Relaxed surfaces of Ba5In5O12 (P-1)

Miller indices refer to the conventional cell with roughly a = 6.0 Å, b = 7.4 Å, c = 9.8 Å, alpha = 72.0°, beta = 72.9°, gamma = 88.6°. A slab's termination, or an adsorbate's site, needn't be the most stable one. Unless it was free, the lattice is the bulk crystal's, which may come from another functional.

A (101) slab (20 Ba, 20 In and 48 O atoms), relaxed in RPBE with the first 40 atoms held:
88
Lattice="7.3825 0 0 -1.4531 18.9356 0 0 0 27.1992" pbc="T T F"
Ba 5.073 0.691 11.273
Ba 0.656 10.158 11.273
In 1.317 0.722 11.423
In 4.282 10.189 11.423
O 2.384 5.556 11.817
O 5.349 15.024 11.817
O 2.856 2.271 11.93
O 5.821 11.739 11.93
O 5.706 8.737 12.243
O 1.288 18.205 12.243
In 3.915 4.162 12.383
In -0.503 13.63 12.383
Ba 0.28 4.05 12.476
Ba 3.245 13.518 12.476
O 7.168 1.452 12.741
O 2.75 10.92 12.741
O 5.477 5.752 13.039
O 1.06 15.22 13.039
Ba 3.108 7.433 13.6
In 6.799 7.433 13.6
In 2.382 16.901 13.6
Ba 6.073 16.901 13.6
O 0.739 9.115 14.16
O 3.703 18.583 14.16
O 3.466 3.947 14.458
O -0.952 13.415 14.458
Ba 2.971 1.349 14.723
Ba 5.936 10.817 14.723
In 6.719 1.237 14.816
In 2.301 10.705 14.816
O 0.51 6.13 14.956
O 3.475 15.597 14.956
O 0.395 3.128 15.269
O 3.36 12.596 15.269
O 3.832 9.311 15.383
O -0.586 18.778 15.383
In 1.934 4.677 15.776
In 4.899 14.145 15.776
Ba 5.56 4.708 15.926
Ba 1.143 14.176 15.926
In 3.968 18.76 7.554
Ba 2.408 9.34 8.23
O 0.943 11.466 8.368
O 5.193 1.903 8.461
O 3.421 5.885 8.742
O -0.897 15.3 8.893
Ba 3.029 3.324 9.012
Ba 6.048 12.856 9.051
In 2.279 12.758 9.247
In 6.681 3.104 9.256
O 0.249 4.931 9.506
O 0.512 8.048 9.545
O 3.842 11.283 9.512
O 3.446 17.615 9.451
O 0.94 1.857 9.648
O 3.238 14.513 9.645
In 1.817 6.46 9.91
In 4.974 16.223 9.962
Ba 5.479 6.733 10.102
Ba 1.133 16.271 10.086
O 3.243 8.554 10.548
O 5.321 3.629 10.906
O 0.919 12.986 10.969
O -1.335 17.873 11.063
O 3.134 6.461 16.136
O 0.88 11.349 16.23
O 5.313 1.77 16.293
O 5.938 15.78 16.651
Ba 0.666 8.064 17.113
Ba 3.702 17.602 17.098
In 4.207 8.112 17.237
In -0.018 17.875 17.289
O 2.312 3.543 17.551
O 5.943 9.821 17.554
O 3.003 0.468 17.694
O 5.735 6.719 17.748
O 5.339 13.052 17.687
O 1.286 16.287 17.654
In 3.953 2.295 17.943
In -0.48 11.577 17.952
Ba 3.133 11.479 18.148
Ba 0.222 2.075 18.187
O 2.695 9.035 18.306
O 5.759 18.45 18.457
O 5.441 3.496 18.738
O 0.856 12.869 18.831
Ba -0.61 14.995 18.969
In 5.212 5.575 19.645

A (101) slab (20 Ba, 20 In and 48 O atoms), relaxed in RPBE with the first 62 atoms held:
88
Lattice="7.3825 0 0 -1.4531 18.9356 0 0 0 27.1992" pbc="T T F"
In 3.968 18.76 6.304
Ba 2.408 9.34 6.98
O 0.943 11.466 7.118
O 5.193 1.903 7.211
O 3.421 5.885 7.492
O -0.897 15.3 7.643
Ba 3.029 3.324 7.762
Ba 6.048 12.856 7.801
In 6.681 3.104 8.006
In 2.279 12.758 7.997
O 3.446 17.615 8.201
O 0.249 4.931 8.256
O 0.512 8.048 8.295
O 3.842 11.283 8.262
O 0.94 1.857 8.398
O 3.238 14.513 8.395
In 1.817 6.46 8.66
In 4.974 16.223 8.712
Ba 1.133 16.271 8.836
Ba 5.479 6.733 8.852
O 3.243 8.554 9.298
O 5.321 3.629 9.656
O 0.919 12.986 9.719
O -1.335 17.873 9.813
Ba 5.073 0.691 10.023
Ba 0.656 10.158 10.023
In 1.317 0.722 10.173
In 4.282 10.189 10.173
O 2.384 5.556 10.567
O 5.349 15.024 10.567
O 2.856 2.271 10.68
O 5.821 11.739 10.68
O 5.706 8.737 10.993
O 1.288 18.205 10.993
In 3.915 4.162 11.133
In -0.503 13.63 11.133
Ba 0.28 4.05 11.226
Ba 3.245 13.518 11.226
O 7.168 1.452 11.491
O 2.75 10.92 11.491
O 5.477 5.752 11.789
O 1.06 15.22 11.789
Ba 3.108 7.433 12.35
In 6.799 7.433 12.35
In 2.382 16.901 12.35
Ba 6.073 16.901 12.35
O 0.739 9.115 12.91
O 3.703 18.583 12.91
O 3.466 3.947 13.208
O -0.952 13.415 13.208
Ba 2.971 1.349 13.473
Ba 5.936 10.817 13.473
In 6.719 1.237 13.566
In 2.301 10.705 13.566
O 0.51 6.13 13.706
O 3.475 15.597 13.706
O 0.395 3.128 14.019
O 3.36 12.596 14.019
O 3.832 9.311 14.133
O -0.586 18.778 14.133
In 1.934 4.677 14.526
In 4.899 14.145 14.526
Ba 1.209 14.226 14.58
Ba 5.531 4.813 14.674
O 3.162 6.464 14.878
O 0.881 11.358 14.973
O 5.315 1.718 15.059
O 5.945 15.788 15.376
Ba 3.711 17.637 15.846
Ba 0.675 8.092 15.864
In 4.216 8.15 15.995
In -0.012 17.886 16.034
O 2.317 3.57 16.308
O 5.948 9.836 16.284
O 5.322 13.064 16.442
O 1.308 16.304 16.353
O 2.984 0.501 16.463
O 5.743 6.76 16.509
In 3.961 2.319 16.681
In -0.486 11.602 16.683
Ba 0.227 2.088 16.917
Ba 3.113 11.514 16.909
O 2.696 9.06 17.059
O 5.77 18.446 17.212
O 5.452 3.533 17.452
O 0.852 12.87 17.587
Ba -0.589 15.006 17.684
In 5.223 5.591 18.399

A (101) slab with N added as an adsorbate (20 Ba, 20 In, 1 N and 48 O atoms), relaxed in RPBE with the first 62 atoms held:
89
Lattice="7.3825 0 0 -1.4531 18.9356 0 0 0 27.1992" pbc="T T F"
In 3.968 18.76 6.304
Ba 2.408 9.34 6.98
O 0.943 11.466 7.118
O 5.193 1.903 7.211
O 3.421 5.885 7.492
O -0.897 15.3 7.643
Ba 3.029 3.324 7.762
Ba 6.048 12.856 7.801
In 6.681 3.104 8.006
In 2.279 12.758 7.997
O 3.446 17.615 8.201
O 0.249 4.931 8.256
O 0.512 8.048 8.295
O 3.842 11.283 8.262
O 0.94 1.857 8.398
O 3.238 14.513 8.395
In 1.817 6.46 8.66
In 4.974 16.223 8.712
Ba 1.133 16.271 8.836
Ba 5.479 6.733 8.852
O 3.243 8.554 9.298
O 5.321 3.629 9.656
O 0.919 12.986 9.719
O -1.335 17.873 9.813
Ba 5.073 0.691 10.023
Ba 0.656 10.158 10.023
In 1.317 0.722 10.173
In 4.282 10.189 10.173
O 2.384 5.556 10.567
O 5.349 15.024 10.567
O 2.856 2.271 10.68
O 5.821 11.739 10.68
O 5.706 8.737 10.993
O 1.288 18.205 10.993
In 3.915 4.162 11.133
In -0.503 13.63 11.133
Ba 0.28 4.05 11.226
Ba 3.245 13.518 11.226
O 7.168 1.452 11.491
O 2.75 10.92 11.491
O 5.477 5.752 11.789
O 1.06 15.22 11.789
Ba 3.108 7.433 12.35
In 6.799 7.433 12.35
In 2.382 16.901 12.35
Ba 6.073 16.901 12.35
O 0.739 9.115 12.91
O 3.703 18.583 12.91
O 3.466 3.947 13.208
O -0.952 13.415 13.208
Ba 2.971 1.349 13.473
Ba 5.936 10.817 13.473
In 6.719 1.237 13.566
In 2.301 10.705 13.566
O 0.51 6.13 13.706
O 3.475 15.597 13.706
O 0.395 3.128 14.019
O 3.36 12.596 14.019
O 3.832 9.311 14.133
O -0.586 18.778 14.133
In 1.934 4.677 14.526
In 4.899 14.145 14.526
Ba 1.183 14.173 14.521
Ba 5.523 4.808 14.678
O 3.145 6.476 14.883
O 0.896 11.439 15.017
O 5.321 1.726 15.058
O 6.141 15.674 15.45
Ba 3.837 17.842 15.78
Ba 0.736 7.962 15.886
In 4.256 8.163 15.99
O 6.018 9.652 16.13
In 0.002 17.86 16.064
O 2.345 3.608 16.321
O 2.997 0.523 16.397
O 5.238 12.945 16.416
O 5.731 6.705 16.527
In 3.972 2.329 16.698
In -0.592 11.439 16.695
N 1.728 16.522 16.806
Ba 0.261 2.149 16.927
Ba 2.915 11.529 17.001
O 2.725 9.072 17.061
O 1.596 15.257 17.064
O 5.791 18.547 17.189
O 5.462 3.532 17.468
Ba -0.868 14.698 17.835
O 0.574 12.556 17.916
In 5.167 5.584 18.412

A (101) slab with N added as an adsorbate (20 Ba, 20 In, 1 N and 48 O atoms), relaxed in RPBE with the first 62 atoms held:
89
Lattice="7.3825 0 0 -1.4531 18.9356 0 0 0 27.1992" pbc="T T F"
In 3.968 18.76 6.304
Ba 2.408 9.34 6.98
O 0.943 11.466 7.118
O 5.193 1.903 7.211
O 3.421 5.885 7.492
O -0.897 15.3 7.643
Ba 3.029 3.324 7.762
Ba 6.048 12.856 7.801
In 6.681 3.104 8.006
In 2.279 12.758 7.997
O 3.446 17.615 8.201
O 0.249 4.931 8.256
O 0.512 8.048 8.295
O 3.842 11.283 8.262
O 0.94 1.857 8.398
O 3.238 14.513 8.395
In 1.817 6.46 8.66
In 4.974 16.223 8.712
Ba 1.133 16.271 8.836
Ba 5.479 6.733 8.852
O 3.243 8.554 9.298
O 5.321 3.629 9.656
O 0.919 12.986 9.719
O -1.335 17.873 9.813
Ba 5.073 0.691 10.023
Ba 0.656 10.158 10.023
In 1.317 0.722 10.173
In 4.282 10.189 10.173
O 2.384 5.556 10.567
O 5.349 15.024 10.567
O 2.856 2.271 10.68
O 5.821 11.739 10.68
O 5.706 8.737 10.993
O 1.288 18.205 10.993
In 3.915 4.162 11.133
In -0.503 13.63 11.133
Ba 0.28 4.05 11.226
Ba 3.245 13.518 11.226
O 7.168 1.452 11.491
O 2.75 10.92 11.491
O 5.477 5.752 11.789
O 1.06 15.22 11.789
Ba 3.108 7.433 12.35
In 6.799 7.433 12.35
In 2.382 16.901 12.35
Ba 6.073 16.901 12.35
O 0.739 9.115 12.91
O 3.703 18.583 12.91
O 3.466 3.947 13.208
O -0.952 13.415 13.208
Ba 2.971 1.349 13.473
Ba 5.936 10.817 13.473
In 6.719 1.237 13.566
In 2.301 10.705 13.566
O 0.51 6.13 13.706
O 3.475 15.597 13.706
O 0.395 3.128 14.019
O 3.36 12.596 14.019
O 3.832 9.311 14.133
O -0.586 18.778 14.133
In 1.934 4.677 14.526
In 4.899 14.145 14.526
Ba 5.701 4.694 14.527
Ba 1.194 14.272 14.524
O 0.886 11.486 14.977
O 5.269 1.731 15.089
O 3.32 6.22 15.271
O 5.931 15.798 15.393
Ba 3.749 17.589 15.781
In -0.055 17.943 16.039
In 4.312 8.436 16.072
Ba 0.675 7.877 16.17
O 6.077 9.771 16.273
O 2.639 0.814 16.399
O 1.321 16.408 16.385
O 5.279 13.053 16.459
O 1.339 4.44 16.623
In 3.922 2.38 16.734
In -0.503 11.645 16.654
O 5.556 6.887 16.876
Ba 2.984 11.68 16.919
O 2.659 9.16 17.084
Ba 0.186 2.112 17.223
In 4.094 5.459 17.341
O 5.713 18.389 17.267
O 5.428 3.667 17.419
N 2.449 4.02 17.451
O 0.791 12.899 17.663
Ba -0.594 15.073 17.689

A (101) slab with N added as an adsorbate (20 Ba, 20 In, 1 N and 48 O atoms), relaxed in RPBE with the first 62 atoms held:
89
Lattice="7.3825 0 0 -1.4531 18.9356 0 0 0 27.1992" pbc="T T F"
In 3.968 18.76 6.304
Ba 2.408 9.34 6.98
O 0.943 11.466 7.118
O 5.193 1.903 7.211
O 3.421 5.885 7.492
O -0.897 15.3 7.643
Ba 3.029 3.324 7.762
Ba 6.048 12.856 7.801
In 6.681 3.104 8.006
In 2.279 12.758 7.997
O 3.446 17.615 8.201
O 0.249 4.931 8.256
O 0.512 8.048 8.295
O 3.842 11.283 8.262
O 0.94 1.857 8.398
O 3.238 14.513 8.395
In 1.817 6.46 8.66
In 4.974 16.223 8.712
Ba 1.133 16.271 8.836
Ba 5.479 6.733 8.852
O 3.243 8.554 9.298
O 5.321 3.629 9.656
O 0.919 12.986 9.719
O -1.335 17.873 9.813
Ba 5.073 0.691 10.023
Ba 0.656 10.158 10.023
In 1.317 0.722 10.173
In 4.282 10.189 10.173
O 2.384 5.556 10.567
O 5.349 15.024 10.567
O 2.856 2.271 10.68
O 5.821 11.739 10.68
O 5.706 8.737 10.993
O 1.288 18.205 10.993
In 3.915 4.162 11.133
In -0.503 13.63 11.133
Ba 0.28 4.05 11.226
Ba 3.245 13.518 11.226
O 7.168 1.452 11.491
O 2.75 10.92 11.491
O 5.477 5.752 11.789
O 1.06 15.22 11.789
Ba 3.108 7.433 12.35
In 6.799 7.433 12.35
In 2.382 16.901 12.35
Ba 6.073 16.901 12.35
O 0.739 9.115 12.91
O 3.703 18.583 12.91
O 3.466 3.947 13.208
O -0.952 13.415 13.208
Ba 2.971 1.349 13.473
Ba 5.936 10.817 13.473
In 6.719 1.237 13.566
In 2.301 10.705 13.566
O 0.51 6.13 13.706
O 3.475 15.597 13.706
O 0.395 3.128 14.019
O 3.36 12.596 14.019
O 3.832 9.311 14.133
O -0.586 18.778 14.133
In 1.934 4.677 14.526
In 4.899 14.145 14.526
Ba 5.644 4.764 14.538
Ba 1.188 14.398 14.563
O 5.353 1.787 15.111
O 1.016 10.934 15.265
O 6.027 15.802 15.325
O 3.049 6.331 15.357
Ba 0.734 7.991 15.822
Ba 3.718 17.666 15.821
In 4.378 8.362 16.026
In -0.017 17.944 16.026
O 5.847 6.85 16.205
O 3.02 0.493 16.381
O 2.197 3.601 16.4
O 5.637 10.149 16.443
O 1.323 16.366 16.381
O 5.321 13.177 16.493
In 3.866 2.348 16.645
In -0.433 11.707 16.722
Ba 3.226 11.708 16.829
Ba 0.069 2.184 16.954
O 5.767 18.521 17.217
O 5.196 3.784 17.341
In 4.088 5.725 17.476
O 0.951 13.03 17.477
Ba -0.562 15.124 17.688
N 3.242 8.127 18.142
O 1.999 8.305 18.272

A (101) slab with N added as an adsorbate (20 Ba, 20 In, 1 N and 48 O atoms), relaxed in RPBE with the first 62 atoms held:
89
Lattice="7.3825 0 0 -1.4531 18.9356 0 0 0 27.1992" pbc="T T F"
In 3.968 18.76 6.304
Ba 2.408 9.34 6.98
O 0.943 11.466 7.118
O 5.193 1.903 7.211
O 3.421 5.885 7.492
O -0.897 15.3 7.643
Ba 3.029 3.324 7.762
Ba 6.048 12.856 7.801
In 6.681 3.104 8.006
In 2.279 12.758 7.997
O 3.446 17.615 8.201
O 0.249 4.931 8.256
O 0.512 8.048 8.295
O 3.842 11.283 8.262
O 0.94 1.857 8.398
O 3.238 14.513 8.395
In 1.817 6.46 8.66
In 4.974 16.223 8.712
Ba 1.133 16.271 8.836
Ba 5.479 6.733 8.852
O 3.243 8.554 9.298
O 5.321 3.629 9.656
O 0.919 12.986 9.719
O -1.335 17.873 9.813
Ba 5.073 0.691 10.023
Ba 0.656 10.158 10.023
In 1.317 0.722 10.173
In 4.282 10.189 10.173
O 2.384 5.556 10.567
O 5.349 15.024 10.567
O 2.856 2.271 10.68
O 5.821 11.739 10.68
O 5.706 8.737 10.993
O 1.288 18.205 10.993
In 3.915 4.162 11.133
In -0.503 13.63 11.133
Ba 0.28 4.05 11.226
Ba 3.245 13.518 11.226
O 7.168 1.452 11.491
O 2.75 10.92 11.491
O 5.477 5.752 11.789
O 1.06 15.22 11.789
Ba 3.108 7.433 12.35
In 6.799 7.433 12.35
In 2.382 16.901 12.35
Ba 6.073 16.901 12.35
O 0.739 9.115 12.91
O 3.703 18.583 12.91
O 3.466 3.947 13.208
O -0.952 13.415 13.208
Ba 2.971 1.349 13.473
Ba 5.936 10.817 13.473
In 6.719 1.237 13.566
In 2.301 10.705 13.566
O 0.51 6.13 13.706
O 3.475 15.597 13.706
O 0.395 3.128 14.019
O 3.36 12.596 14.019
O 3.832 9.311 14.133
O -0.586 18.778 14.133
In 1.934 4.677 14.526
In 4.899 14.145 14.526
Ba 5.668 4.698 14.507
Ba 1.194 14.239 14.521
O 0.89 11.47 14.988
O 5.284 1.834 15.07
O 3.273 6.441 15.08
O 5.924 15.8 15.415
Ba 3.648 17.512 15.809
In 4.292 8.402 16.02
In -0.118 17.807 16.006
Ba 0.677 7.871 16.132
O 2.982 0.366 16.268
O 6.073 9.727 16.26
O 5.306 13.025 16.441
O 1.251 16.252 16.421
In -0.5 11.585 16.664
In 3.817 2.144 16.753
N 1.979 4.517 16.816
O 5.509 6.794 16.802
Ba 2.99 11.632 16.933
Ba -0.152 2.028 17.117
In 3.871 5.527 17.142
O 2.662 9.134 17.086
O 5.686 18.424 17.222
O 5.075 3.672 17.328
O 2.031 3.198 17.427
O 0.783 12.797 17.73
Ba -0.585 14.958 17.731

A (101) slab with N added as an adsorbate (20 Ba, 20 In, 1 N and 48 O atoms), relaxed in RPBE with the first 62 atoms held:
89
Lattice="7.3825 0 0 -1.4531 18.9356 0 0 0 27.1992" pbc="T T F"
In 3.968 18.76 6.304
Ba 2.408 9.34 6.98
O 0.943 11.466 7.118
O 5.193 1.903 7.211
O 3.421 5.885 7.492
O -0.897 15.3 7.643
Ba 3.029 3.324 7.762
Ba 6.048 12.856 7.801
In 6.681 3.104 8.006
In 2.279 12.758 7.997
O 3.446 17.615 8.201
O 0.249 4.931 8.256
O 0.512 8.048 8.295
O 3.842 11.283 8.262
O 0.94 1.857 8.398
O 3.238 14.513 8.395
In 1.817 6.46 8.66
In 4.974 16.223 8.712
Ba 1.133 16.271 8.836
Ba 5.479 6.733 8.852
O 3.243 8.554 9.298
O 5.321 3.629 9.656
O 0.919 12.986 9.719
O -1.335 17.873 9.813
Ba 5.073 0.691 10.023
Ba 0.656 10.158 10.023
In 1.317 0.722 10.173
In 4.282 10.189 10.173
O 2.384 5.556 10.567
O 5.349 15.024 10.567
O 2.856 2.271 10.68
O 5.821 11.739 10.68
O 5.706 8.737 10.993
O 1.288 18.205 10.993
In 3.915 4.162 11.133
In -0.503 13.63 11.133
Ba 0.28 4.05 11.226
Ba 3.245 13.518 11.226
O 7.168 1.452 11.491
O 2.75 10.92 11.491
O 5.477 5.752 11.789
O 1.06 15.22 11.789
Ba 3.108 7.433 12.35
In 6.799 7.433 12.35
In 2.382 16.901 12.35
Ba 6.073 16.901 12.35
O 0.739 9.115 12.91
O 3.703 18.583 12.91
O 3.466 3.947 13.208
O -0.952 13.415 13.208
Ba 2.971 1.349 13.473
Ba 5.936 10.817 13.473
In 6.719 1.237 13.566
In 2.301 10.705 13.566
O 0.51 6.13 13.706
O 3.475 15.597 13.706
O 0.395 3.128 14.019
O 3.36 12.596 14.019
O 3.832 9.311 14.133
O -0.586 18.778 14.133
In 1.934 4.677 14.526
In 4.899 14.145 14.526
Ba 5.62 4.925 14.512
O 5.925 7.571 14.511
Ba 1.21 14.363 14.574
O 5.349 1.609 15.206
O 0.98 10.942 15.232
O 3.126 6.342 15.291
O 6.003 15.821 15.339
Ba 0.786 8.14 15.531
Ba 3.787 17.627 15.772
In 4.502 8.28 15.87
In -0.02 17.958 16.023
O 2.629 0.854 16.396
O 1.367 16.443 16.367
O 5.326 13.162 16.481
In 3.891 2.439 16.642
O 2.206 3.885 16.561
O 5.671 10.098 16.605
In -0.432 11.695 16.745
Ba 0.14 2.123 16.922
Ba 3.264 11.615 16.883
O 5.12 3.985 17.219
O 5.76 18.449 17.246
In 3.46 5.621 17.448
O 0.962 13.049 17.426
N 2.838 8.284 17.595
Ba -0.559 15.13 17.674
O 2.884 9.129 18.512

A (101) slab (20 Ba, 20 In and 48 O atoms), relaxed in RPBE with the first 62 atoms held:
88
Lattice="7.3825 0 0 -1.4531 18.9356 0 0 0 27.1992" pbc="T T F"
In 3.968 18.76 6.304
Ba 2.408 9.34 6.98
O 0.943 11.466 7.118
O 5.193 1.903 7.211
O 3.421 5.885 7.492
O -0.897 15.3 7.643
Ba 3.029 3.324 7.762
Ba 6.048 12.856 7.801
In 6.681 3.104 8.006
In 2.279 12.758 7.997
O 3.446 17.615 8.201
O 0.249 4.931 8.256
O 0.512 8.048 8.295
O 3.842 11.283 8.262
O 0.94 1.857 8.398
O 3.238 14.513 8.395
In 1.817 6.46 8.66
In 4.974 16.223 8.712
Ba 1.133 16.271 8.836
Ba 5.479 6.733 8.852
O 3.243 8.554 9.298
O 5.321 3.629 9.656
O 0.919 12.986 9.719
O -1.335 17.873 9.813
Ba 5.073 0.691 10.023
Ba 0.656 10.158 10.023
In 1.317 0.722 10.173
In 4.282 10.189 10.173
O 2.384 5.556 10.567
O 5.349 15.024 10.567
O 2.856 2.271 10.68
O 5.821 11.739 10.68
O 5.706 8.737 10.993
O 1.288 18.205 10.993
In 3.915 4.162 11.133
In -0.503 13.63 11.133
Ba 0.28 4.05 11.226
Ba 3.245 13.518 11.226
O 7.168 1.452 11.491
O 2.75 10.92 11.491
O 5.477 5.752 11.789
O 1.06 15.22 11.789
Ba 3.108 7.433 12.35
In 6.799 7.433 12.35
In 2.382 16.901 12.35
Ba 6.073 16.901 12.35
O 0.739 9.115 12.91
O 3.703 18.583 12.91
O 3.466 3.947 13.208
O -0.952 13.415 13.208
Ba 2.971 1.349 13.473
Ba 5.936 10.817 13.473
In 6.719 1.237 13.566
In 2.301 10.705 13.566
O 0.51 6.13 13.706
O 3.475 15.597 13.706
O 0.395 3.128 14.019
O 3.36 12.596 14.019
O 3.832 9.311 14.133
O -0.586 18.778 14.133
In 1.934 4.677 14.526
In 4.899 14.145 14.526
Ba 5.586 4.893 14.61
Ba 1.207 14.211 14.587
O 5.824 7.432 14.732
O 0.855 11.313 14.988
O 5.332 1.65 15.088
O 5.895 15.805 15.409
O 3.072 6.219 15.55
Ba 0.784 8.18 15.731
Ba 3.689 17.618 15.828
In 4.396 8.347 15.93
In -0.067 17.893 16.038
O 2.979 0.438 16.369
O 2.221 3.572 16.428
O 5.364 13.038 16.42
O 1.26 16.303 16.356
In 3.898 2.235 16.649
O 6.066 9.776 16.627
In -0.437 11.602 16.748
Ba 0.028 2.149 16.961
O 2.876 9.144 17.048
Ba 3.149 11.577 16.984
O 5.732 18.517 17.216
O 5.172 3.682 17.322
O 0.895 12.921 17.595
In 3.314 5.287 17.694
Ba -0.578 15.011 17.696

A (201) slab (20 Ba, 20 In and 48 O atoms), relaxed in r2SCAN with the first 37 atoms held:
88
Lattice="7.2375 0 0 -1.4595 17.4142 0 0 0 27.5342" pbc="T T F"
In -0.439 13.876 12.25
O 5.053 1.622 12.319
Ba 2.856 3.362 12.345
O 0.349 5.181 12.298
In 1.825 6.779 12.272
O 3.051 8.582 12.348
Ba 0.726 10.332 12.292
Ba -1.298 17.289 12.348
In 2.321 17.289 12.348
In 6.541 3.288 12.447
Ba 5.375 6.832 12.405
In 4.276 10.385 12.425
O 5.752 11.983 12.398
Ba 3.246 13.802 12.352
O 1.048 15.542 12.377
O 0.772 2.213 13.48
O 2.798 11.464 13.458
O 5.625 9.318 13.703
O 5.265 4.197 13.831
O 3.446 16.49 13.959
O 2.521 6.181 14.182
O -0.964 14.345 14.204
In 3.99 5.106 15.215
In 4.795 15.423 15.237
Ba 5.155 1.563 15.257
Ba 0.437 5.032 15.317
O 5.478 6.772 15.343
In -0.487 8.519 15.314
Ba 3.131 8.519 15.314
O 0.785 10.267 15.285
Ba 5.826 12.006 15.31
O 3.319 13.826 15.264
O -1.217 17.227 15.314
In 1.468 1.615 15.39
O 2.944 3.213 15.364
In 2.273 11.932 15.412
Ba 1.108 15.476 15.37
O -1.115 14.418 8.441
O 1.564 3.478 8.579
O 1.676 6.807 8.642
O 4.492 4.014 8.698
Ba 6.668 5.029 8.955
O 5.682 7.514 9.023
In 2.831 5.06 9.056
O 0.851 10.307 9.238
O 3.19 13.751 9.22
O 0.029 0.017 9.31
In 0.269 8.292 9.309
Ba 5.821 12.2 9.375
In 4.664 15.473 9.397
Ba 4.849 1.553 9.484
In 1.088 1.75 9.547
Ba 3.517 8.424 9.536
In 2.181 11.972 9.51
Ba 0.937 15.453 9.505
O 3.746 10.88 10.396
O 3.167 16.546 10.432
O 6.8 2.829 10.468
O 0.866 12.907 10.883
O 2.462 1.079 10.99
O 3.25 5.781 11.02
O 5.381 14.92 11.28
O 0.331 7.96 11.381
O 3.724 10.892 16.323
O 0.018 2.667 16.414
O 0.896 7.457 16.466
O 0.898 12.94 16.607
O 2.852 0.534 16.701
O 3.428 5.56 17.212
O 5.852 9.193 17.225
O 5.367 14.834 17.205
Ba 5.489 6.879 18.103
Ba 0.914 10.242 18.136
In -0.383 13.648 18.136
Ba 2.807 3.24 18.193
O 0.238 5.063 18.238
In 1.898 6.726 18.163
In 4.366 10.348 18.233
In 4.29 0.001 18.303
O 5.015 2.035 18.277
O 3.195 8.433 18.261
Ba 3.157 13.71 18.297
Ba -0.772 17.108 18.273
In 6.789 3.088 18.432
O 5.956 11.876 18.459
O 0.881 15.148 18.61
O 2.901 11.451 19.14
O 0.983 1.943 19.291

A (10-1) slab (15 Ba, 15 In and 36 O atoms), relaxed in r2SCAN with the first 29 atoms held:
66
Lattice="7.2375 0 0 3.1315 12.3178 0 0 0 29.9848" pbc="T T F"
In 6.255 4.993 12.528
O 8.171 10.829 12.469
O 7.733 3.501 12.592
Ba 2.567 5.126 12.581
O 7.211 0.563 13.049
In 3.942 8.394 13.374
Ba 7.561 8.394 13.374
O 4.779 3.908 13.7
O 4.257 0.97 14.157
Ba 5.317 11.663 14.168
In 8.867 11.795 14.221
O 6.951 5.959 14.28
O 2.669 7.207 14.656
Ba 7.285 2.683 15.046
O 5.068 9.005 15.065
In 3.732 2.705 15.17
O 2.457 4.334 15.471
O 7.642 10.493 15.471
In 8.419 5.962 15.771
Ba 4.867 5.985 15.895
O 10.216 11.98 15.876
O 2.245 1.461 16.285
O 5.201 2.708 16.661
In 6.416 9.19 16.72
O 7.894 7.698 16.784
Ba 2.729 9.323 16.774
O 7.373 4.76 17.242
In 0.972 0.273 17.567
Ba 4.591 0.273 17.567
In 3.744 4.084 9.178
O 3.159 8.737 9.192
Ba 7.439 3.871 9.316
O 7.195 9.219 10.007
O 6.893 1.483 10.122
Ba 5.203 7.496 10.062
In 8.834 7.856 10.071
O 7.837 6.13 10.523
O 2.49 3.151 10.599
O 5.276 4.428 10.636
Ba 2.95 10.901 10.71
In 6.548 10.746 11.158
O 2.642 0.282 11.38
In 1.109 1.715 11.553
Ba 4.839 1.86 11.728
O 2.411 8.18 11.981
O 4.933 9.85 12.127
O 5.086 6.818 12.476
O 4.889 8.099 17.741
Ba 2.386 3.378 18.178
In 5.901 3.562 18.404
O 7.376 2.036 18.597
O 4.449 5.17 18.581
O 7.243 9.919 18.556
O 2.532 0.295 18.943
O 3.087 11.198 18.894
Ba 7.425 6.911 19.187
In 4.152 7.077 19.436
O 2.387 8.184 19.72
O 4.639 2.31 19.775
In 8.834 10.116 19.885
Ba 5.298 10.233 20.351
O 5.617 7.705 20.669
In 3.469 0.921 20.751
Ba 6.968 1.012 20.92
O 8.042 11.676 20.968
O 1.908 0.34 21.829
